Relaxed structures from a DFT study of Cl2 adsorbed on Ru(0001), with a quarter layer of O in hcp hollows (2×2)

They can include metastable forms and reference structures, such as a clean host or a free molecule. Learned potentials proposed many of the starting structures, and made any amorphous part.

A slab (Cl2O4Ru64), relaxed in r2SCAN+rVV10 with the first 32 atoms held:
70
Lattice="10.788 0 0 -5.394 9.3427 0 0 0 24" pbc="T T F"
Ru 0 1.557 5
Ru 2.697 1.557 5
Ru 5.394 1.557 5
Ru 8.091 1.557 5
Ru -1.349 3.893 5
Ru 1.349 3.893 5
Ru 4.045 3.893 5
Ru 6.743 3.893 5
Ru -2.697 6.229 5
Ru 0 6.229 5
Ru 2.697 6.229 5
Ru 5.394 6.229 5
Ru -4.045 8.564 5
Ru -1.349 8.564 5
Ru 1.349 8.564 5
Ru 4.045 8.564 5
Ru 1.349 0.779 7.126
Ru 4.045 0.779 7.126
Ru 6.743 0.779 7.126
Ru 9.44 0.779 7.126
Ru 0 3.114 7.126
Ru 2.697 3.114 7.126
Ru 5.394 3.114 7.126
Ru 8.091 3.114 7.126
Ru -1.349 5.45 7.126
Ru 1.349 5.45 7.126
Ru 4.045 5.45 7.126
Ru 6.743 5.45 7.126
Ru -2.697 7.786 7.126
Ru 0 7.786 7.126
Ru 2.697 7.786 7.126
Ru 5.394 7.786 7.126
Ru 0.006 1.555 9.23
Ru 5.402 1.558 9.218
Ru -2.704 6.221 9.236
Ru 2.704 6.227 9.245
Ru 2.697 1.53 9.27
Ru 8.101 1.532 9.257
Ru -1.323 3.9 9.271
Ru 1.325 3.902 9.271
Ru 4.075 3.902 9.258
Ru 6.717 3.896 9.264
Ru -0.001 6.208 9.266
Ru 5.391 6.2 9.262
Ru -4.014 8.577 9.264
Ru -1.374 8.574 9.26
Ru 1.377 8.577 9.255
Ru 4.023 8.584 9.252
Ru 3.967 0.711 11.341
Ru 6.843 0.719 11.338
Ru 9.365 0.735 11.347
Ru 2.722 3.108 11.284
Ru 8.068 3.101 11.262
Ru 6.68 5.418 11.332
Ru -0.001 7.812 11.258
Ru 5.391 7.785 11.256
Ru 2.698 7.909 11.334
Ru 1.434 0.724 11.353
Ru -0.005 3.165 11.369
Ru 5.408 3.183 11.414
Ru -1.309 5.42 11.371
Ru 1.282 5.435 11.352
Ru 4.129 5.418 11.399
Ru -2.706 7.882 11.354
O 5.433 1.445 12.477
O 0.009 1.49 12.491
O -2.752 6.268 12.497
O 2.691 6.335 12.46
Cl 3.887 3.789 13.316
Cl -0.005 4.672 13.334

A slab (Cl2O4Ru64), relaxed in r2SCAN+rVV10 with the first 32 atoms held:
70
Lattice="10.788 0 0 -5.394 9.3427 0 0 0 24" pbc="T T F"
Ru 0 1.557 5
Ru 2.697 1.557 5
Ru 5.394 1.557 5
Ru 8.091 1.557 5
Ru -1.349 3.893 5
Ru 1.349 3.893 5
Ru 4.045 3.893 5
Ru 6.743 3.893 5
Ru -2.697 6.229 5
Ru 0 6.229 5
Ru 2.697 6.229 5
Ru 5.394 6.229 5
Ru -4.045 8.564 5
Ru -1.349 8.564 5
Ru 1.349 8.564 5
Ru 4.045 8.564 5
Ru 1.349 0.779 7.126
Ru 4.045 0.779 7.126
Ru 6.743 0.779 7.126
Ru 9.44 0.779 7.126
Ru 0 3.114 7.126
Ru 2.697 3.114 7.126
Ru 5.394 3.114 7.126
Ru 8.091 3.114 7.126
Ru -1.349 5.45 7.126
Ru 1.349 5.45 7.126
Ru 4.045 5.45 7.126
Ru 6.743 5.45 7.126
Ru -2.697 7.786 7.126
Ru 0 7.786 7.126
Ru 2.697 7.786 7.126
Ru 5.394 7.786 7.126
Ru 0 1.557 9.224
Ru 5.398 1.555 9.233
Ru -2.693 6.226 9.233
Ru 2.705 6.224 9.209
Ru 2.702 1.536 9.274
Ru 8.098 1.525 9.268
Ru -1.317 3.903 9.268
Ru 1.327 3.907 9.27
Ru 4.074 3.902 9.265
Ru 6.718 3.907 9.26
Ru 0.005 6.208 9.267
Ru 5.401 6.2 9.265
Ru -4.024 8.571 9.273
Ru -1.366 8.574 9.269
Ru 1.37 8.57 9.267
Ru 4.023 8.576 9.27
Ru 2.701 3.14 11.269
Ru 8.09 3.115 11.263
Ru 5.398 3.212 11.349
Ru 4.141 5.395 11.348
Ru 6.66 5.398 11.349
Ru 0.022 7.773 11.3
Ru 5.374 7.77 11.269
Ru 6.842 0.739 11.352
Ru 9.355 0.733 11.351
Ru 1.388 0.756 11.365
Ru 3.99 0.762 11.365
Ru -0.002 3.211 11.351
Ru -1.264 5.384 11.352
Ru 1.279 5.392 11.353
Ru -2.711 7.842 11.365
Ru 2.712 7.875 11.353
O -0.066 1.595 12.488
O 5.455 1.59 12.471
O -2.695 6.16 12.471
O 2.734 6.207 12.466
Cl 2.649 0.028 13.316
Cl 0.197 7.671 13.589

A slab (Cl2O4Ru64), relaxed in r2SCAN+rVV10 with the first 32 atoms held:
70
Lattice="10.788 0 0 -5.394 9.3427 0 0 0 24" pbc="T T F"
Ru 0 1.557 5
Ru 2.697 1.557 5
Ru 5.394 1.557 5
Ru 8.091 1.557 5
Ru -1.349 3.893 5
Ru 1.349 3.893 5
Ru 4.045 3.893 5
Ru 6.743 3.893 5
Ru -2.697 6.229 5
Ru 0 6.229 5
Ru 2.697 6.229 5
Ru 5.394 6.229 5
Ru -4.045 8.564 5
Ru -1.349 8.564 5
Ru 1.349 8.564 5
Ru 4.045 8.564 5
Ru 1.349 0.779 7.126
Ru 4.045 0.779 7.126
Ru 6.743 0.779 7.126
Ru 9.44 0.779 7.126
Ru 0 3.114 7.126
Ru 2.697 3.114 7.126
Ru 5.394 3.114 7.126
Ru 8.091 3.114 7.126
Ru -1.349 5.45 7.126
Ru 1.349 5.45 7.126
Ru 4.045 5.45 7.126
Ru 6.743 5.45 7.126
Ru -2.697 7.786 7.126
Ru 0 7.786 7.126
Ru 2.697 7.786 7.126
Ru 5.394 7.786 7.126
Ru 0.001 1.559 9.219
Ru 5.394 1.555 9.229
Ru -2.684 6.223 9.236
Ru 2.698 6.227 9.245
Ru 2.705 1.531 9.27
Ru 8.091 1.533 9.256
Ru -1.321 3.889 9.265
Ru 1.32 3.908 9.255
Ru 4.069 3.897 9.274
Ru 6.719 3.906 9.268
Ru 0.015 6.204 9.263
Ru 5.407 6.207 9.267
Ru -4.015 8.569 9.263
Ru -1.378 8.582 9.262
Ru 1.373 8.579 9.253
Ru 4.021 8.58 9.254
Ru 1.434 0.708 11.344
Ru 6.821 0.733 11.347
Ru 9.344 0.722 11.338
Ru 2.668 3.11 11.285
Ru 8.112 3.101 11.262
Ru -1.28 5.413 11.329
Ru 0 7.786 11.258
Ru 5.392 7.813 11.257
Ru 2.696 7.908 11.335
Ru 3.965 0.729 11.352
Ru -0.019 3.18 11.412
Ru 5.396 3.163 11.369
Ru 1.27 5.423 11.406
Ru 4.117 5.431 11.352
Ru 6.707 5.423 11.373
Ru -2.687 7.88 11.355
O -0.029 1.441 12.478
O 5.394 1.489 12.492
O -2.632 6.264 12.494
O 2.714 6.337 12.464
Cl 1.503 3.8 13.312
Cl 5.406 4.672 13.335

A slab (Cl2O4Ru64), relaxed in r2SCAN+rVV10 with the first 32 atoms held:
70
Lattice="10.788 0 0 -5.394 9.3427 0 0 0 24" pbc="T T F"
Ru 0 1.557 5
Ru 2.697 1.557 5
Ru 5.394 1.557 5
Ru 8.091 1.557 5
Ru -1.349 3.893 5
Ru 1.349 3.893 5
Ru 4.045 3.893 5
Ru 6.743 3.893 5
Ru -2.697 6.229 5
Ru 0 6.229 5
Ru 2.697 6.229 5
Ru 5.394 6.229 5
Ru -4.045 8.564 5
Ru -1.349 8.564 5
Ru 1.349 8.564 5
Ru 4.045 8.564 5
Ru 1.349 0.779 7.126
Ru 4.045 0.779 7.126
Ru 6.743 0.779 7.126
Ru 9.44 0.779 7.126
Ru 0 3.114 7.126
Ru 2.697 3.114 7.126
Ru 5.394 3.114 7.126
Ru 8.091 3.114 7.126
Ru -1.349 5.45 7.126
Ru 1.349 5.45 7.126
Ru 4.045 5.45 7.126
Ru 6.743 5.45 7.126
Ru -2.697 7.786 7.126
Ru 0 7.786 7.126
Ru 2.697 7.786 7.126
Ru 5.394 7.786 7.126
Ru 0.007 1.553 9.216
Ru 5.401 1.554 9.215
Ru -2.69 6.224 9.215
Ru 2.704 6.225 9.215
Ru 2.703 1.528 9.272
Ru 8.096 1.528 9.272
Ru -1.32 3.904 9.272
Ru 1.323 3.908 9.269
Ru 4.074 3.903 9.273
Ru 6.716 3.908 9.27
Ru 0.005 6.199 9.273
Ru 5.399 6.199 9.273
Ru -4.017 8.575 9.272
Ru -1.375 8.579 9.27
Ru 1.377 8.575 9.273
Ru 4.019 8.579 9.269
Ru 2.694 3.115 11.267
Ru 8.091 3.114 11.267
Ru -0.001 7.787 11.267
Ru 5.393 7.788 11.267
Ru 1.437 0.728 11.361
Ru 3.969 0.735 11.363
Ru 6.827 0.73 11.363
Ru 9.36 0.733 11.361
Ru 0 3.206 11.361
Ru 5.394 3.203 11.363
Ru -1.264 5.401 11.363
Ru 1.272 5.406 11.362
Ru 4.13 5.401 11.363
Ru 6.666 5.406 11.363
Ru -2.697 7.874 11.363
Ru 2.697 7.874 11.363
O 0.008 1.553 12.492
O 5.401 1.553 12.489
O -2.69 6.226 12.489
O 2.703 6.225 12.489
Cl -0.108 1.809 15.045
Cl -0.21 2.046 17.038

A slab (Cl2O4Ru64), relaxed in rev-vdW-DF2 with the first 32 atoms held:
70
Lattice="10.8452 0 0 -5.4226 9.3922 0 0 0 24.1272" pbc="T T F"
Ru 0 1.565 5.027
Ru 2.711 1.565 5.027
Ru 5.423 1.565 5.027
Ru 8.134 1.565 5.027
Ru -1.356 3.914 5.027
Ru 1.356 3.914 5.027
Ru 4.066 3.914 5.027
Ru 6.779 3.914 5.027
Ru -2.711 6.262 5.027
Ru 0 6.262 5.027
Ru 2.711 6.262 5.027
Ru 5.423 6.262 5.027
Ru -4.066 8.609 5.027
Ru -1.356 8.609 5.027
Ru 1.356 8.609 5.027
Ru 4.066 8.609 5.027
Ru 1.356 0.783 7.164
Ru 4.066 0.783 7.164
Ru 6.779 0.783 7.164
Ru 9.49 0.783 7.164
Ru 0 3.131 7.164
Ru 2.711 3.131 7.164
Ru 5.423 3.131 7.164
Ru 8.134 3.131 7.164
Ru -1.356 5.479 7.164
Ru 1.356 5.479 7.164
Ru 4.066 5.479 7.164
Ru 6.779 5.479 7.164
Ru -2.711 7.827 7.164
Ru 0 7.827 7.164
Ru 2.711 7.827 7.164
Ru 5.423 7.827 7.164
Ru 2.721 1.544 9.304
Ru 8.133 1.539 9.317
Ru 0.007 1.567 9.269
Ru 5.429 1.564 9.28
Ru -1.329 3.922 9.306
Ru 1.333 3.916 9.311
Ru 4.089 3.92 9.319
Ru 6.757 3.922 9.32
Ru -0.004 6.236 9.31
Ru 5.421 6.243 9.315
Ru -2.705 6.26 9.295
Ru 2.705 6.255 9.286
Ru -4.042 8.621 9.303
Ru -1.376 8.628 9.299
Ru 1.384 8.622 9.311
Ru 4.044 8.619 9.308
Ru 2.687 3.117 11.325
Ru 8.156 3.124 11.348
Ru -0.003 7.828 11.319
Ru 5.422 7.855 11.321
Ru 1.455 0.724 11.397
Ru 3.993 0.74 11.407
Ru 6.862 0.728 11.413
Ru 9.412 0.716 11.401
Ru 5.417 3.179 11.428
Ru 1.294 5.447 11.393
Ru 4.104 5.451 11.43
Ru 6.713 5.466 11.411
Ru -2.711 7.948 11.394
Ru 2.702 7.92 11.414
Ru 0.016 3.2 11.469
Ru -1.27 5.447 11.456
O 0.039 1.455 12.542
O -2.714 6.367 12.527
O 5.431 1.496 12.558
O 2.654 6.302 12.565
Cl -1.524 3.802 13.377
Cl 5.421 4.696 13.389

A slab (Cl2O4Ru64), relaxed in vdW-DF2 with the first 32 atoms held:
70
Lattice="11.1785 0 0 -5.5893 9.6809 0 0 0 24.8688" pbc="T T F"
Ru 0 1.613 5.181
Ru 2.795 1.613 5.181
Ru 5.589 1.613 5.181
Ru 8.384 1.613 5.181
Ru -1.398 4.034 5.181
Ru 1.398 4.034 5.181
Ru 4.191 4.034 5.181
Ru 6.987 4.034 5.181
Ru -2.795 6.455 5.181
Ru 0 6.455 5.181
Ru 2.795 6.455 5.181
Ru 5.589 6.455 5.181
Ru -4.191 8.874 5.181
Ru -1.398 8.874 5.181
Ru 1.398 8.874 5.181
Ru 4.191 8.874 5.181
Ru 1.398 0.807 7.384
Ru 4.191 0.807 7.384
Ru 6.987 0.807 7.384
Ru 9.782 0.807 7.384
Ru 0 3.227 7.384
Ru 2.795 3.227 7.384
Ru 5.589 3.227 7.384
Ru 8.384 3.227 7.384
Ru -1.398 5.647 7.384
Ru 1.398 5.647 7.384
Ru 4.191 5.647 7.384
Ru 6.987 5.647 7.384
Ru -2.795 8.068 7.384
Ru 0 8.068 7.384
Ru 2.795 8.068 7.384
Ru 5.589 8.068 7.384
Ru 0.01 1.607 9.545
Ru 2.798 1.583 9.599
Ru 5.588 1.612 9.578
Ru 8.391 1.579 9.589
Ru -1.368 4.048 9.598
Ru 4.211 4.045 9.611
Ru 1.373 4.052 9.604
Ru 6.971 4.051 9.598
Ru 0.007 6.416 9.598
Ru 2.803 6.446 9.563
Ru 5.595 6.429 9.606
Ru -2.793 6.462 9.569
Ru -4.171 8.896 9.605
Ru -1.419 8.898 9.6
Ru 1.43 8.881 9.587
Ru 4.166 8.885 9.59
Ru 7.112 0.734 11.748
Ru 9.673 0.744 11.75
Ru 2.775 3.209 11.691
Ru 8.406 3.214 11.656
Ru 0 8.069 11.657
Ru 5.587 8.096 11.664
Ru -2.791 8.159 11.747
Ru 1.466 0.739 11.815
Ru 4.112 0.743 11.817
Ru -0.021 3.342 11.755
Ru 5.612 3.302 11.756
Ru -1.294 5.597 11.768
Ru 1.297 5.598 11.767
Ru 4.252 5.62 11.774
Ru 6.937 5.627 11.777
Ru 2.794 8.168 11.759
O -0.103 1.631 12.877
O 5.693 1.559 12.86
O -2.723 6.486 12.899
O 2.736 6.481 12.898
Cl 2.802 1.951 13.856
Cl 5.615 4.846 13.858

A slab (Cl2O4Ru64), relaxed in rev-vdW-DF2 with the first 32 atoms held:
70
Lattice="10.8452 0 0 -5.4226 9.3922 0 0 0 24.1272" pbc="T T F"
Ru 0 1.565 5.027
Ru 2.711 1.565 5.027
Ru 5.423 1.565 5.027
Ru 8.134 1.565 5.027
Ru -1.356 3.914 5.027
Ru 1.356 3.914 5.027
Ru 4.066 3.914 5.027
Ru 6.779 3.914 5.027
Ru -2.711 6.262 5.027
Ru 0 6.262 5.027
Ru 2.711 6.262 5.027
Ru 5.423 6.262 5.027
Ru -4.066 8.609 5.027
Ru -1.356 8.609 5.027
Ru 1.356 8.609 5.027
Ru 4.066 8.609 5.027
Ru 1.356 0.783 7.164
Ru 4.066 0.783 7.164
Ru 6.779 0.783 7.164
Ru 9.49 0.783 7.164
Ru 0 3.131 7.164
Ru 2.711 3.131 7.164
Ru 5.423 3.131 7.164
Ru 8.134 3.131 7.164
Ru -1.356 5.479 7.164
Ru 1.356 5.479 7.164
Ru 4.066 5.479 7.164
Ru 6.779 5.479 7.164
Ru -2.711 7.827 7.164
Ru 0 7.827 7.164
Ru 2.711 7.827 7.164
Ru 5.423 7.827 7.164
Ru 2.718 1.541 9.318
Ru 8.134 1.544 9.303
Ru 0.002 1.567 9.27
Ru 5.423 1.565 9.279
Ru -1.331 3.91 9.312
Ru 1.33 3.927 9.303
Ru 4.089 3.917 9.322
Ru 6.759 3.925 9.317
Ru 0.014 6.239 9.31
Ru 5.435 6.243 9.315
Ru -2.699 6.257 9.286
Ru 2.713 6.259 9.296
Ru -4.039 8.615 9.31
Ru -1.382 8.626 9.31
Ru 1.378 8.623 9.3
Ru 4.045 8.624 9.301
Ru 2.685 3.126 11.348
Ru 8.156 3.116 11.325
Ru 0.001 7.827 11.32
Ru 5.421 7.855 11.32
Ru 1.44 0.712 11.403
Ru 3.988 0.734 11.411
Ru 6.856 0.738 11.406
Ru 9.395 0.728 11.397
Ru 5.426 3.177 11.427
Ru -1.287 5.441 11.39
Ru 4.137 5.461 11.412
Ru 6.745 5.454 11.432
Ru -2.702 7.919 11.414
Ru 2.71 7.948 11.395
Ru -0.02 3.198 11.468
Ru 1.277 5.453 11.462
O -0.028 1.451 12.543
O 2.725 6.37 12.53
O 5.423 1.495 12.558
O -2.645 6.298 12.561
Cl 1.519 3.815 13.372
Cl 5.433 4.694 13.39

A slab (Cl2O4Ru64), relaxed in vdW-DF2 with the first 32 atoms held:
70
Lattice="11.1785 0 0 -5.5893 9.6809 0 0 0 24.8688" pbc="T T F"
Ru 0 1.613 5.181
Ru 2.795 1.613 5.181
Ru 5.589 1.613 5.181
Ru 8.384 1.613 5.181
Ru -1.398 4.034 5.181
Ru 1.398 4.034 5.181
Ru 4.191 4.034 5.181
Ru 6.987 4.034 5.181
Ru -2.795 6.455 5.181
Ru 0 6.455 5.181
Ru 2.795 6.455 5.181
Ru 5.589 6.455 5.181
Ru -4.191 8.874 5.181
Ru -1.398 8.874 5.181
Ru 1.398 8.874 5.181
Ru 4.191 8.874 5.181
Ru 1.398 0.807 7.384
Ru 4.191 0.807 7.384
Ru 6.987 0.807 7.384
Ru 9.782 0.807 7.384
Ru 0 3.227 7.384
Ru 2.795 3.227 7.384
Ru 5.589 3.227 7.384
Ru 8.384 3.227 7.384
Ru -1.398 5.647 7.384
Ru 1.398 5.647 7.384
Ru 4.191 5.647 7.384
Ru 6.987 5.647 7.384
Ru -2.795 8.068 7.384
Ru 0 8.068 7.384
Ru 2.795 8.068 7.384
Ru 5.589 8.068 7.384
Ru 0.002 1.617 9.546
Ru 2.802 1.584 9.609
Ru 5.59 1.618 9.562
Ru 8.386 1.587 9.592
Ru -1.365 4.032 9.604
Ru 1.368 4.049 9.593
Ru 4.217 4.036 9.611
Ru 6.964 4.047 9.603
Ru -2.784 6.447 9.569
Ru 0.015 6.426 9.6
Ru 2.798 6.449 9.58
Ru 5.603 6.433 9.601
Ru -4.16 8.883 9.599
Ru -1.427 8.894 9.597
Ru 1.423 8.89 9.588
Ru 4.165 8.893 9.587
Ru 2.765 3.222 11.69
Ru 8.406 3.213 11.664
Ru -1.311 5.6 11.744
Ru 0.001 8.068 11.659
Ru 5.587 8.096 11.656
Ru 2.793 8.206 11.746
Ru 1.495 0.726 11.757
Ru 4.099 0.747 11.766
Ru 9.672 0.744 11.751
Ru 7.077 0.754 11.76
Ru -0.025 3.313 11.82
Ru 5.594 3.287 11.776
Ru 1.301 5.616 11.814
Ru 4.275 5.626 11.755
Ru 6.943 5.617 11.778
Ru -2.785 8.175 11.767
O -0.031 1.502 12.879
O 5.588 1.543 12.898
O -2.724 6.489 12.899
O 2.806 6.564 12.863
Cl 1.66 3.88 13.848
Cl 5.612 4.841 13.859
